Relaxed point defects in TiSi9C10 (P-4m2)

Each is one defect in a periodic cell, named by the atoms that it adds and removes. Nearby atoms may have rearranged, and its site needn't be the most stable one. Unless it was free, the lattice is the bulk crystal's, which may come from another functional.

One interstitial Si atom (C80Si73Ti8, charge +2), loosely relaxed in r2SCAN+rVV10:
161
Lattice="6.1932 6.1932 0 -6.1932 6.1932 0 0 0 22.051" pbc="T T T"
C -3.083 4.629 1.281
C -0.002 4.601 1.263
C 3.08 4.629 1.281
C -3.084 7.755 1.281
C -0.002 7.783 1.264
C 3.08 7.756 1.281
C -0.002 1.535 1.441
C -0.002 10.849 1.44
Si -1.527 4.659 2.335
Si 1.525 4.658 2.335
Si 6.189 6.192 2.34
Si -1.528 7.725 2.335
Si 1.525 7.726 2.335
Si -1.659 1.722 2.361
Si 1.657 1.719 2.362
Si -1.66 10.662 2.359
Si 1.657 10.666 2.362
C -4.689 6.192 3.43
C -1.553 6.192 3.434
C 1.551 6.192 3.434
C 4.686 6.193 3.431
C 1.56 3.15 3.491
C -1.563 3.151 3.491
C -1.563 9.234 3.491
C 1.56 9.235 3.491
Si -0.001 6.192 4.541
Si -0.002 3.117 4.559
Si 3.095 3.096 4.58
Si -3.069 6.192 4.554
Si 3.067 6.193 4.552
Si -0.001 9.268 4.559
Si 3.095 9.289 4.58
Si 6.192 6.193 4.728
C -3.113 4.653 5.622
C -0.002 4.653 5.625
C 3.11 4.653 5.622
C -3.112 7.732 5.622
C -0.001 7.732 5.624
C 3.11 7.732 5.622
C -0.001 1.572 5.653
C -0.001 10.813 5.652
Si -4.636 4.64 6.745
Si 4.633 4.64 6.744
Si -1.548 4.651 6.722
Si 1.546 4.652 6.722
Si -4.636 7.745 6.745
Si -1.548 7.734 6.722
Si 1.546 7.734 6.722
Si 4.633 7.745 6.745
C -1.554 3.102 7.788
C 1.552 3.102 7.788
C -4.648 6.193 7.795
C -1.551 6.193 7.789
C 1.549 6.193 7.789
C 4.646 6.192 7.795
C -1.554 9.283 7.788
C 1.552 9.283 7.788
Si -0.001 3.101 8.883
Si 3.095 3.096 8.888
Si -3.096 6.193 8.888
Si -0.001 6.192 8.882
Si 3.093 6.193 8.888
Si 6.192 6.193 8.89
Si -0.001 9.284 8.883
Si 3.095 9.289 8.888
C -0.001 1.551 9.947
C -0.001 4.646 9.949
C -0.001 7.739 9.949
C -0.001 10.835 9.947
C -3.099 4.644 9.95
C 3.097 4.644 9.95
C -3.099 7.741 9.95
C 3.097 7.741 9.95
Si -1.548 1.549 11.039
Si 1.546 1.549 11.039
Si -1.549 4.645 11.039
Si 1.548 4.644 11.039
Si -1.549 7.741 11.039
Si 1.548 7.741 11.039
Si -1.548 10.836 11.039
Si 1.546 10.837 11.039
C -1.549 3.097 12.109
C 1.548 3.097 12.109
C -4.647 6.193 12.107
C -1.549 6.193 12.109
C 1.548 6.193 12.108
C 4.645 6.193 12.107
C -1.549 9.288 12.109
C 1.547 9.289 12.109
Si -0.001 0 13.191
Si -3.098 3.096 13.193
Si -0.001 3.096 13.192
Si 3.096 3.096 13.192
Si -3.099 6.193 13.191
Si -0.001 6.193 13.191
Si 3.097 6.193 13.191
Si -0.001 9.29 13.192
C -0.001 1.547 14.268
C -3.098 4.645 14.268
C -0.001 4.645 14.267
C 3.096 4.645 14.268
C -3.098 7.741 14.268
C -0.001 7.741 14.267
C 3.096 7.741 14.268
C -0.001 10.839 14.267
Si -1.548 1.548 15.344
Si 1.547 1.548 15.344
Si -4.646 4.645 15.344
Si -1.549 4.645 15.344
Si 1.548 4.645 15.344
Si 4.645 4.645 15.344
Si -1.549 7.741 15.344
Si 1.547 7.741 15.345
C -1.548 3.097 16.426
C 1.547 3.097 16.426
C -4.645 6.193 16.428
C -1.548 6.193 16.428
C 1.546 6.193 16.428
C 4.643 6.193 16.428
C -1.548 9.289 16.426
C 1.547 9.289 16.426
Si -0.001 0 17.496
Si -3.097 3.096 17.494
Si -0.001 3.1 17.497
Si 3.096 3.096 17.494
Si -3.095 6.193 17.498
Si -0.001 6.193 17.502
Si 3.094 6.193 17.498
Si -0.001 9.286 17.497
C -0.001 1.551 18.578
C -3.091 4.641 18.581
C -0.001 4.647 18.593
C 3.089 4.642 18.581
C -3.091 7.744 18.581
C -0.001 7.739 18.594
C 3.089 7.745 18.581
C -0.001 10.835 18.578
Si -1.552 1.56 19.653
Si 1.551 1.56 19.653
Si -1.55 4.65 19.676
Si 1.549 4.651 19.676
Si -1.55 7.735 19.676
Si 1.549 7.735 19.676
Si -1.552 10.826 19.653
Si 1.551 10.826 19.653
C -1.549 3.097 20.739
C 1.547 3.097 20.738
C -4.594 6.193 20.692
C 4.595 6.193 20.692
C -1.549 9.289 20.738
C 1.547 9.289 20.738
C -1.55 6.193 20.76
C 1.55 6.193 20.76
Ti -6.193 6.192 21.811
Ti -0.002 2.973 21.995
Ti 3.095 3.095 21.995
Ti -3.096 6.192 22.021
Ti 0 6.192 22.045
Ti 3.095 6.193 22.021
Ti 3.095 9.289 21.995
Ti -0.001 9.411 21.995

One interstitial Si atom (C80Si73Ti8, charge +3, atomic moments summing to 0.7 μB), loosely relaxed in r2SCAN+rVV10:
161
Lattice="6.1932 6.1932 0 -6.1932 6.1932 0 0 0 22.051" pbc="T T T"
C -3.079 4.628 1.271
C -0.001 4.608 1.265
C 3.077 4.628 1.271
C -3.079 7.756 1.272
C -0.001 7.777 1.265
C 3.076 7.757 1.272
C -0.001 1.51 1.407
C -0.001 10.875 1.407
Si -1.531 4.66 2.341
Si 1.529 4.66 2.341
Si -1.531 7.724 2.341
Si 1.529 7.724 2.341
Si -1.668 1.715 2.359
Si 1.666 1.715 2.359
Si 6.191 6.192 2.357
Si -1.668 10.669 2.359
Si 1.666 10.67 2.359
C -4.688 6.193 3.431
C -1.556 6.192 3.438
C 1.553 6.192 3.438
C 4.686 6.193 3.432
C -1.562 3.146 3.486
C 1.56 3.145 3.486
C -1.562 9.239 3.486
C 1.56 9.239 3.486
Si -0.001 3.115 4.565
Si 3.095 3.096 4.588
Si -3.066 6.193 4.569
Si -0.001 6.193 4.55
Si 3.064 6.193 4.569
Si -0.001 9.27 4.565
Si 3.095 9.289 4.588
Si 6.192 6.193 4.745
C -3.112 4.652 5.624
C -0.001 4.652 5.622
C 3.109 4.652 5.624
C -3.112 7.733 5.624
C -0.001 7.734 5.623
C 3.109 7.733 5.624
C -0.001 1.574 5.654
C -0.001 10.811 5.653
Si -1.546 4.651 6.73
Si 1.544 4.651 6.73
Si -1.546 7.734 6.73
Si 1.544 7.735 6.73
Si -4.635 4.639 6.753
Si 4.633 4.639 6.753
Si -4.635 7.746 6.753
Si 4.633 7.746 6.753
C -1.554 3.103 7.79
C 1.552 3.103 7.79
C -4.647 6.192 7.795
C -1.551 6.193 7.789
C 1.549 6.193 7.789
C 4.645 6.193 7.795
C -1.554 9.282 7.79
C 1.552 9.282 7.79
Si -0.001 3.099 8.888
Si 3.095 3.096 8.894
Si -3.095 6.193 8.893
Si -0.001 6.193 8.888
Si 3.093 6.193 8.893
Si 6.192 6.192 8.894
Si -0.001 9.286 8.888
Si 3.096 9.289 8.894
C -0.001 1.55 9.949
C -0.001 4.645 9.949
C -0.001 7.74 9.95
C -0.001 10.835 9.949
C -3.098 4.644 9.952
C 3.095 4.644 9.952
C -3.098 7.741 9.952
C 3.096 7.741 9.952
Si -1.549 1.548 11.041
Si 1.547 1.548 11.04
Si -1.549 4.644 11.041
Si 1.546 4.644 11.041
Si 4.644 4.643 11.04
Si -1.549 7.741 11.041
Si 1.547 7.741 11.041
Si 1.547 10.837 11.04
C -1.549 3.096 12.11
C 1.547 3.096 12.11
C -4.647 6.193 12.108
C -1.549 6.193 12.109
C 1.547 6.193 12.109
C 4.645 6.192 12.108
C -1.549 9.289 12.11
C 1.547 9.29 12.11
Si -0.001 3.096 13.19
Si 3.095 3.096 13.19
Si -3.098 6.193 13.189
Si -0.001 6.193 13.19
Si 3.096 6.193 13.189
Si 6.192 6.193 13.189
Si -0.001 9.29 13.19
Si 3.096 9.289 13.19
C -0.001 1.547 14.268
C -3.098 4.645 14.268
C -0.001 4.644 14.268
C 3.096 4.645 14.268
C -3.098 7.741 14.268
C -0.001 7.741 14.268
C 3.096 7.741 14.268
C -0.001 10.839 14.268
Si 1.548 1.547 15.339
Si -4.646 4.645 15.339
Si -1.549 4.645 15.339
Si 1.548 4.645 15.339
Si 4.644 4.645 15.339
Si -1.549 7.74 15.339
Si 1.547 7.74 15.339
Si 4.644 7.74 15.339
C -1.548 3.097 16.425
C 1.547 3.097 16.425
C -4.644 6.193 16.428
C -1.548 6.193 16.428
C 1.546 6.193 16.428
C 4.642 6.193 16.428
C -1.548 9.289 16.425
C 1.547 9.289 16.425
Si -0.001 0 17.486
Si -0.001 3.102 17.488
Si 3.096 3.096 17.485
Si -3.095 6.193 17.492
Si -0.001 6.193 17.495
Si 3.093 6.193 17.492
Si -0.001 9.284 17.487
Si 3.096 9.289 17.485
C -0.001 1.552 18.576
C -3.089 4.64 18.583
C -0.001 4.646 18.593
C 3.087 4.64 18.583
C -3.089 7.746 18.583
C -0.001 7.739 18.593
C 3.087 7.746 18.583
C -0.001 10.833 18.576
Si -1.553 1.561 19.639
Si 1.551 1.561 19.639
Si -1.553 10.825 19.639
Si 1.551 10.825 19.639
Si -1.548 4.649 19.669
Si 1.546 4.649 19.669
Si -1.548 7.737 19.669
Si 1.546 7.737 19.67
C -1.537 3.092 20.747
C 1.534 3.092 20.747
C -4.602 6.193 20.693
C 4.601 6.193 20.693
C -1.536 9.293 20.747
C 1.534 9.293 20.747
C -1.552 6.193 20.761
C 1.551 6.193 20.761
Ti 6.192 6.192 21.807
Ti -0.001 3.02 22.016
Ti 3.095 3.096 21.992
Ti -3.095 6.193 22.018
Ti -0.001 6.192 22.038
Ti 3.093 6.193 22.018
Ti 3.095 9.289 21.992
Ti -0.001 9.365 22.016

One interstitial Si atom (C80Si73Ti8, charge +1, atomic moments summing to 0.5 μB), relaxed in r2SCAN+rVV10:
161
Lattice="6.1932 6.1932 0 -6.1932 6.1932 0 0 0 22.051" pbc="T T T"
Ti -0.001 6.192 0.001
C -3.08 4.632 1.282
C -0.001 4.606 1.266
C 3.078 4.632 1.282
C -3.08 7.753 1.282
C -0.001 7.779 1.266
C 3.078 7.753 1.282
C -0.001 1.545 1.427
C -0.001 10.839 1.427
Si -1.651 1.733 2.337
Si 1.648 1.732 2.338
Si -1.528 4.661 2.327
Si 1.526 4.661 2.327
Si 6.191 6.192 2.309
Si -1.528 7.723 2.327
Si 1.525 7.723 2.327
Si -1.651 10.652 2.337
Si 1.648 10.653 2.338
C -4.698 6.192 3.43
C -1.554 6.192 3.439
C 1.552 6.192 3.438
C 4.696 6.193 3.43
C -1.563 3.151 3.492
C 1.56 3.15 3.492
C -1.562 9.234 3.492
C 1.56 9.235 3.492
Si -3.08 6.193 4.542
Si -0.001 6.193 4.538
Si 3.078 6.193 4.541
Si -0.001 3.115 4.554
Si 3.096 3.096 4.575
Si -0.001 9.27 4.554
Si 3.095 9.289 4.575
Si 6.192 6.193 4.715
C -3.113 4.654 5.622
C -0.001 4.652 5.626
C 3.111 4.654 5.622
C -3.113 7.731 5.622
C -0.001 7.733 5.626
C 3.111 7.731 5.622
C -0.001 1.572 5.653
C -0.001 10.813 5.653
Si -4.637 4.64 6.737
Si 4.635 4.64 6.737
Si -1.549 4.652 6.715
Si 1.547 4.652 6.715
Si -4.637 7.745 6.737
Si -1.549 7.733 6.715
Si 1.547 7.733 6.715
Si 4.635 7.745 6.737
C -1.554 3.103 7.789
C 1.552 3.103 7.789
C -4.648 6.193 7.796
C -1.552 6.193 7.79
C 1.55 6.193 7.79
C 4.646 6.193 7.796
C -1.554 9.282 7.789
C 1.552 9.282 7.789
Si -0.001 3.101 8.879
Si 3.095 3.096 8.884
Si -3.096 6.193 8.884
Si -0.001 6.193 8.879
Si 3.094 6.193 8.884
Si 6.192 6.193 8.887
Si -0.001 9.285 8.879
Si 3.096 9.289 8.884
C -0.001 1.551 9.949
C -0.001 4.646 9.95
C -0.001 7.74 9.95
C -0.001 10.835 9.949
C -3.098 4.644 9.952
C 3.096 4.644 9.951
C -3.098 7.741 9.952
C 3.096 7.741 9.952
Si -1.549 1.549 11.039
Si 1.547 1.549 11.038
Si -1.549 4.645 11.038
Si 1.547 4.644 11.038
Si 4.644 4.643 11.038
Si -1.549 7.741 11.038
Si 1.547 7.741 11.038
Si 1.547 10.837 11.038
C -1.549 3.096 12.11
C 1.547 3.096 12.11
C -4.647 6.193 12.109
C -1.549 6.193 12.11
C 1.548 6.193 12.109
C 4.645 6.193 12.109
C -1.549 9.289 12.11
C 1.547 9.289 12.11
Si -0.001 3.096 13.194
Si 3.096 3.096 13.194
Si -3.098 6.193 13.194
Si -0.001 6.193 13.194
Si 3.096 6.193 13.194
Si 6.192 6.193 13.194
Si -0.001 9.289 13.195
Si 3.096 9.289 13.195
C -0.001 1.547 14.269
C -3.098 4.645 14.269
C -0.001 4.645 14.269
C 3.096 4.645 14.269
C -3.098 7.741 14.269
C -0.001 7.74 14.269
C 3.096 7.741 14.269
C -0.001 10.838 14.268
Si -1.548 1.548 15.35
Si 1.547 1.548 15.35
Si -1.549 4.645 15.349
Si 1.548 4.645 15.349
Si 4.645 4.645 15.35
Si -1.549 7.74 15.35
Si 1.547 7.74 15.35
Si 1.547 10.838 15.35
C -1.548 3.097 16.426
C 1.547 3.097 16.426
C -4.645 6.193 16.428
C -1.548 6.193 16.429
C 1.546 6.193 16.429
C 4.644 6.193 16.428
C -1.548 9.288 16.426
C 1.546 9.289 16.426
Si -0.001 0 17.504
Si -3.097 3.096 17.502
Si -0.001 3.1 17.505
Si 3.096 3.096 17.502
Si -3.096 6.193 17.506
Si -0.001 6.193 17.511
Si 3.095 6.193 17.506
Si -0.001 9.285 17.505
C -0.001 1.552 18.579
C -3.091 4.641 18.581
C -0.001 4.647 18.594
C 3.09 4.641 18.581
C -3.091 7.744 18.581
C -0.001 7.739 18.594
C 3.089 7.744 18.581
C -0.001 10.834 18.579
Si -1.552 1.56 19.663
Si 1.551 1.56 19.663
Si -1.551 4.651 19.687
Si 1.549 4.651 19.687
Si -1.551 7.734 19.687
Si 1.549 7.734 19.687
Si -1.552 10.825 19.663
Si 1.551 10.825 19.663
C -1.552 3.098 20.739
C 1.55 3.098 20.739
C -4.593 6.193 20.69
C 4.592 6.193 20.689
C -1.552 9.288 20.739
C 1.55 9.288 20.739
C -1.551 6.193 20.761
C 1.55 6.193 20.761
Ti 6.192 6.192 21.817
Ti -0.001 2.981 22
Ti 3.095 3.096 22.009
Ti -3.102 6.193 22.03
Ti 3.101 6.193 22.03
Ti 3.095 9.289 22.009
Ti -0.001 9.404 22

Ti in place of one C atom (C79Si72Ti9, charge +2), loosely relaxed in r2SCAN+rVV10:
160
Lattice="6.1932 6.1932 0 -6.1932 6.1932 0 0 0 22.051" pbc="T T T"
Ti 0 5.964 0.014
Ti -3.159 6.287 0.006
Ti 3.16 6.287 0.006
Ti 0 9.026 0.035
Ti 0 2.657 0.091
C 0 4.38 1.296
C -3.073 4.706 1.285
C 3.073 4.706 1.285
C 0 7.503 1.333
C -2.943 7.878 1.262
C 2.943 7.878 1.262
C 0 10.674 1.318
Ti 0 0.189 2
Si -1.75 1.762 2.311
Si 1.75 1.762 2.311
Si -1.53 4.639 2.366
Si 1.53 4.639 2.366
Si -1.5 7.69 2.391
Si 1.5 7.69 2.391
Si -1.635 10.689 2.352
Si 1.635 10.689 2.352
C -4.652 6.197 3.402
C 4.652 6.197 3.402
C -1.595 3.149 3.515
C 1.595 3.149 3.515
C -1.548 6.17 3.473
C 1.548 6.17 3.473
C -1.543 9.24 3.494
C 1.543 9.24 3.494
Si 0 0.014 4.62
Si 0 3.105 4.552
Si -3.082 6.193 4.555
Si 0 6.186 4.569
Si 3.082 6.193 4.556
Si -3.079 9.29 4.599
Si 0 9.285 4.575
Si 3.079 9.29 4.599
C 0 1.56 5.63
C 0 4.643 5.631
C -3.121 4.657 5.634
C 3.121 4.657 5.634
C -3.103 7.733 5.633
C 0 7.74 5.634
C 3.103 7.733 5.633
C 0 10.845 5.628
Si -1.551 1.553 6.734
Si 1.551 1.553 6.734
Si -4.646 4.655 6.739
Si -1.551 4.652 6.723
Si 1.551 4.652 6.723
Si 4.646 4.655 6.739
Si -1.546 7.739 6.729
Si 1.546 7.739 6.729
C -1.552 3.104 7.788
C 1.552 3.104 7.788
C -4.65 6.202 7.798
C -1.549 6.196 7.793
C 1.549 6.196 7.793
C 4.65 6.202 7.798
C -1.547 9.294 7.789
C 1.547 9.295 7.789
Si 0 0.01 8.891
Si -3.098 3.105 8.883
Si 0 3.107 8.881
Si 3.098 3.105 8.883
Si -3.097 6.202 8.886
Si 0 6.199 8.884
Si 3.097 6.201 8.886
Si 0 9.296 8.884
C 0 1.561 9.953
C -3.097 4.654 9.952
C 0 4.653 9.952
C 3.097 4.654 9.952
C -3.096 7.752 9.951
C 0 7.75 9.952
C 3.096 7.752 9.951
C 0 10.846 9.952
Si -1.548 1.562 11.038
Si 1.549 1.562 11.038
Si -4.645 4.656 11.038
Si -1.548 4.656 11.038
Si 1.548 4.657 11.038
Si 4.645 4.657 11.038
Si -1.548 7.754 11.038
Si 1.548 7.754 11.038
C -1.548 3.11 12.112
C 1.548 3.11 12.112
C -4.645 6.207 12.11
C -1.548 6.207 12.11
C 1.548 6.207 12.11
C 4.645 6.207 12.11
C -1.548 9.304 12.112
C 1.548 9.304 12.112
Si 0 0.016 13.19
Si -3.097 3.113 13.192
Si 0 3.113 13.192
Si 3.097 3.113 13.192
Si -3.096 6.209 13.19
Si 0 6.21 13.189
Si 3.097 6.209 13.19
Si 0 9.308 13.192
C 0 1.563 14.271
C -3.096 4.663 14.271
C 0 4.664 14.27
C 3.096 4.663 14.271
C -3.095 7.758 14.27
C 0 7.759 14.269
C 3.095 7.758 14.27
C 0 10.858 14.273
Si -1.549 1.568 15.342
Si 1.549 1.568 15.342
Si -4.643 4.666 15.345
Si -1.546 4.667 15.344
Si 1.546 4.666 15.344
Si 4.643 4.666 15.345
Si -1.546 7.759 15.342
Si 1.546 7.759 15.342
C -1.544 3.118 16.424
C 1.544 3.118 16.424
C -4.635 6.216 16.434
C -1.539 6.215 16.434
C 1.539 6.215 16.434
C 4.635 6.216 16.434
C -1.55 9.308 16.426
C 1.55 9.308 16.426
Si 0 0.032 17.483
Si -3.089 3.114 17.484
Si 0 3.122 17.5
Si 3.089 3.114 17.484
Si -3.079 6.227 17.502
Si 0 6.209 17.521
Si 3.079 6.227 17.502
Si 0 9.293 17.489
C 0 1.574 18.57
C -3.052 4.66 18.573
C 0 4.659 18.619
C 3.053 4.66 18.573
C -3.083 7.785 18.594
C 0 7.76 18.611
C 3.083 7.785 18.594
C 0 10.854 18.552
Si -4.597 4.647 19.574
Si 4.597 4.647 19.574
Si -1.546 1.587 19.651
Si 1.546 1.587 19.651
Si -1.535 4.654 19.72
Si 1.535 4.654 19.72
Si -1.543 7.767 19.701
Si 1.543 7.767 19.701
C -4.588 6.221 20.646
C 4.588 6.221 20.646
C -1.498 3.081 20.798
C 1.498 3.081 20.797
C -1.571 6.22 20.799
C 1.571 6.22 20.799
C -1.495 9.38 20.774
C 1.495 9.38 20.774
Ti 0 11.677 21.458
Ti -3.093 3.185 22.013
Ti 3.093 3.185 22.013

Ti in place of one C atom (C79Si72Ti9, charge +4), loosely relaxed in r2SCAN+rVV10:
160
Lattice="6.1932 6.1932 0 -6.1932 6.1932 0 0 0 22.051" pbc="T T T"
Ti 0 5.954 0.009
Ti -3.145 6.258 0.008
Ti 3.145 6.258 0.008
Ti 0 8.959 0.044
Ti 0 2.741 0.091
C -2.942 7.846 1.247
C 2.943 7.846 1.247
C 0 4.379 1.299
C -3.062 4.681 1.278
C 3.062 4.681 1.278
C 0 7.467 1.341
C 0 10.703 1.265
Ti 0 0.185 1.999
Si -4.425 7.935 2.313
Si 4.426 7.935 2.313
Si -1.643 10.679 2.344
Si 1.644 10.679 2.344
Si -1.531 4.626 2.374
Si 1.532 4.626 2.374
Si -1.504 7.673 2.399
Si 1.505 7.673 2.399
C -4.662 6.186 3.381
C 4.663 6.186 3.381
C -1.589 3.13 3.505
C 1.59 3.13 3.505
C -1.55 6.157 3.472
C 1.55 6.157 3.472
C -1.54 9.232 3.479
C 1.541 9.232 3.479
Si 0 0.005 4.632
Si 0 3.094 4.56
Si -3.08 6.185 4.567
Si 0 6.177 4.579
Si 3.08 6.185 4.566
Si -3.078 9.281 4.6
Si 0 9.275 4.576
Si 3.079 9.281 4.6
C 0 1.551 5.627
C -3.121 4.648 5.627
C 0 4.634 5.628
C 3.122 4.648 5.627
C -3.103 7.727 5.627
C 0 7.734 5.628
C 3.103 7.727 5.626
C 0 10.835 5.622
Si -1.549 4.648 6.729
Si 1.55 4.648 6.729
Si -4.645 4.651 6.744
Si 4.646 4.651 6.744
Si -4.639 7.742 6.739
Si -1.545 7.735 6.733
Si 1.545 7.735 6.733
Si 4.64 7.743 6.739
C -1.552 3.101 7.787
C 1.552 3.101 7.787
C -4.649 6.199 7.795
C -1.549 6.194 7.791
C 1.549 6.194 7.791
C 4.649 6.199 7.795
C -1.547 9.292 7.787
C 1.547 9.292 7.787
Si 0 0.01 8.893
Si -3.098 3.106 8.887
Si 0 3.108 8.884
Si 3.099 3.106 8.887
Si -3.096 6.202 8.889
Si 0 6.2 8.887
Si 3.096 6.202 8.889
Si 0 9.297 8.888
C 0 1.562 9.953
C -3.097 4.655 9.952
C 0 4.655 9.953
C 3.097 4.655 9.952
C -3.096 7.753 9.952
C 0 7.752 9.952
C 3.096 7.753 9.952
C 0 10.848 9.953
Si -1.548 1.566 11.038
Si 1.549 1.566 11.038
Si -4.644 4.661 11.039
Si -1.548 4.661 11.038
Si 1.549 4.661 11.038
Si 4.644 4.661 11.039
Si -1.548 7.759 11.038
Si 1.548 7.759 11.038
C -1.549 3.115 12.115
C 1.549 3.115 12.115
C -4.645 6.212 12.114
C -1.549 6.212 12.114
C 1.549 6.212 12.114
C 4.645 6.212 12.114
C -1.548 9.309 12.115
C 1.548 9.309 12.115
Si 0 0.023 13.188
Si -3.097 3.121 13.191
Si 0 3.119 13.189
Si 3.097 3.121 13.191
Si -3.096 6.216 13.19
Si 0 6.217 13.187
Si 3.096 6.216 13.19
Si 0 9.316 13.189
C 0 1.57 14.273
C -3.098 4.671 14.278
C 0 4.672 14.273
C 3.097 4.671 14.278
C -3.095 7.769 14.279
C 0 7.771 14.274
C 3.094 7.768 14.279
C 0 10.866 14.28
Si -1.547 1.577 15.338
Si 1.546 1.577 15.338
Si -4.645 4.678 15.344
Si -1.547 4.676 15.339
Si 1.546 4.676 15.339
Si 4.645 4.678 15.344
Si -1.543 7.771 15.34
Si 1.542 7.771 15.34
C -1.54 3.126 16.428
C 1.539 3.126 16.428
C -4.639 6.226 16.445
C -1.538 6.229 16.435
C 1.537 6.229 16.435
C 4.638 6.226 16.445
C -1.546 9.327 16.447
C 1.546 9.327 16.447
Si 0 0.059 17.491
Si -3.08 3.118 17.478
Si 0 3.136 17.497
Si 3.08 3.118 17.478
Si -3.076 6.247 17.49
Si 0 6.221 17.511
Si 3.075 6.247 17.49
Si 0 9.297 17.506
C 0 1.591 18.589
C -3.024 4.678 18.563
C 0 4.674 18.617
C 3.023 4.678 18.563
C -3.09 7.794 18.61
C 0 7.767 18.618
C 3.089 7.794 18.61
C -0.001 10.892 18.621
Si -4.533 4.651 19.551
Si 4.533 4.651 19.551
Si -1.541 1.601 19.662
Si 1.541 1.601 19.662
Si -1.521 4.671 19.714
Si 1.521 4.671 19.714
Si -1.543 7.775 19.694
Si 1.542 7.775 19.695
C -4.641 6.233 20.699
C 4.64 6.233 20.699
C -1.496 3.106 20.806
C 1.495 3.106 20.806
C -1.571 6.235 20.801
C 1.57 6.235 20.801
C -1.476 9.402 20.771
C 1.476 9.402 20.771
Ti 0 11.421 21.285
Ti -3.101 3.169 22.012
Ti 3.1 3.169 22.012

Ti in place of one C atom (C79Si72Ti9, charge +3, atomic moments summing to 0.7 μB), loosely relaxed in r2SCAN+rVV10:
160
Lattice="6.1932 6.1932 0 -6.1932 6.1932 0 0 0 22.051" pbc="T T T"
Ti 0 5.947 0.011
Ti -3.147 6.276 0.006
Ti 3.147 6.276 0.006
Ti 0 8.977 0.044
Ti 0 2.699 0.089
C 0 4.36 1.3
C -3.065 4.695 1.281
C 3.065 4.696 1.281
C 0 7.461 1.341
C -2.941 7.87 1.251
C 2.941 7.87 1.251
C 0 10.674 1.305
Ti 0 0.189 1.979
Si -4.441 7.94 2.305
Si 4.441 7.94 2.305
Si -1.645 10.676 2.349
Si 1.645 10.676 2.35
Si -1.532 4.627 2.372
Si 1.532 4.627 2.372
Si -1.503 7.677 2.398
Si 1.503 7.677 2.398
C -4.664 6.189 3.384
C 4.664 6.189 3.384
C -1.589 3.132 3.508
C 1.589 3.132 3.508
C -1.549 6.159 3.472
C 1.549 6.159 3.472
C -1.543 9.23 3.489
C 1.543 9.23 3.489
Si 0 0.008 4.629
Si 0 3.099 4.556
Si -3.083 6.184 4.558
Si 0 6.181 4.575
Si 3.083 6.184 4.558
Si -3.081 9.28 4.598
Si 0 9.279 4.577
Si 3.081 9.28 4.599
C 0 1.556 5.628
C -3.121 4.648 5.627
C 0 4.638 5.628
C 3.121 4.648 5.627
C -3.105 7.725 5.627
C 0 7.735 5.63
C 3.105 7.725 5.627
C 0 10.837 5.627
Si -4.643 4.652 6.741
Si -1.55 4.65 6.725
Si 1.55 4.65 6.725
Si 4.643 4.652 6.741
Si -4.64 7.742 6.737
Si -1.546 7.736 6.73
Si 1.546 7.736 6.73
Si 4.64 7.742 6.737
C -1.552 3.102 7.785
C 1.552 3.102 7.785
C -4.649 6.199 7.797
C -1.549 6.195 7.791
C 1.549 6.195 7.791
C 4.649 6.199 7.797
C -1.548 9.292 7.786
C 1.548 9.292 7.786
Si 0 0.01 8.892
Si -3.097 3.106 8.884
Si 0 3.108 8.882
Si 3.097 3.106 8.884
Si -3.095 6.202 8.887
Si 0 6.2 8.886
Si 3.095 6.202 8.887
Si 0 9.296 8.885
C 0 1.562 9.952
C -3.097 4.655 9.951
C 0 4.654 9.951
C 3.097 4.655 9.951
C -3.096 7.753 9.951
C 0 7.751 9.952
C 3.096 7.753 9.951
C 0 10.847 9.952
Si -1.549 1.565 11.038
Si 1.549 1.565 11.038
Si -4.644 4.659 11.038
Si -1.548 4.659 11.038
Si 1.548 4.659 11.038
Si 4.644 4.659 11.038
Si -1.548 7.757 11.038
Si 1.548 7.757 11.038
C -1.549 3.114 12.114
C 1.549 3.114 12.114
C -4.645 6.21 12.111
C -1.549 6.21 12.112
C 1.549 6.21 12.112
C 4.645 6.21 12.111
C -1.548 9.308 12.114
C 1.548 9.308 12.114
Si 0 0.02 13.188
Si -3.097 3.118 13.191
Si 0 3.118 13.19
Si 3.097 3.118 13.191
Si -3.097 6.214 13.19
Si 0 6.215 13.188
Si 3.097 6.214 13.19
Si 0 9.313 13.191
C 0 1.567 14.272
C -3.096 4.668 14.276
C 0 4.669 14.273
C 3.096 4.668 14.276
C -3.095 7.764 14.275
C 0 7.767 14.271
C 3.096 7.764 14.275
C 0 10.864 14.278
Si -1.547 1.573 15.34
Si 1.547 1.573 15.34
Si -4.643 4.673 15.346
Si -1.546 4.673 15.343
Si 1.546 4.673 15.343
Si 4.643 4.673 15.346
Si -1.544 7.767 15.341
Si 1.544 7.767 15.341
C -1.541 3.122 16.427
C 1.541 3.122 16.427
C -4.636 6.223 16.442
C -1.539 6.225 16.437
C 1.539 6.225 16.437
C 4.636 6.223 16.442
C -1.55 9.318 16.437
C 1.55 9.318 16.437
Si 0 0.049 17.488
Si -3.083 3.119 17.482
Si 0 3.131 17.5
Si 3.083 3.119 17.482
Si -3.077 6.24 17.498
Si 0 6.219 17.515
Si 3.076 6.24 17.498
Si 0 9.301 17.495
C 0 1.584 18.583
C -3.039 4.671 18.57
C 0 4.67 18.619
C 3.039 4.671 18.57
C -3.086 7.794 18.607
C 0 7.769 18.613
C 3.086 7.794 18.607
C 0 10.875 18.584
Si -4.566 4.659 19.56
Si 4.567 4.659 19.56
Si -1.542 1.596 19.66
Si 1.542 1.596 19.66
Si -1.528 4.668 19.714
Si 1.528 4.668 19.714
Si -1.539 7.78 19.698
Si 1.539 7.78 19.698
C -4.611 6.228 20.682
C 4.611 6.228 20.683
C -1.495 3.1 20.802
C 1.495 3.1 20.802
C -1.567 6.234 20.799
C 1.568 6.234 20.799
C -1.474 9.405 20.774
C 1.473 9.405 20.774
Ti 0 11.52 21.378
Ti -3.1 3.182 22.01
Ti 3.1 3.182 22.01
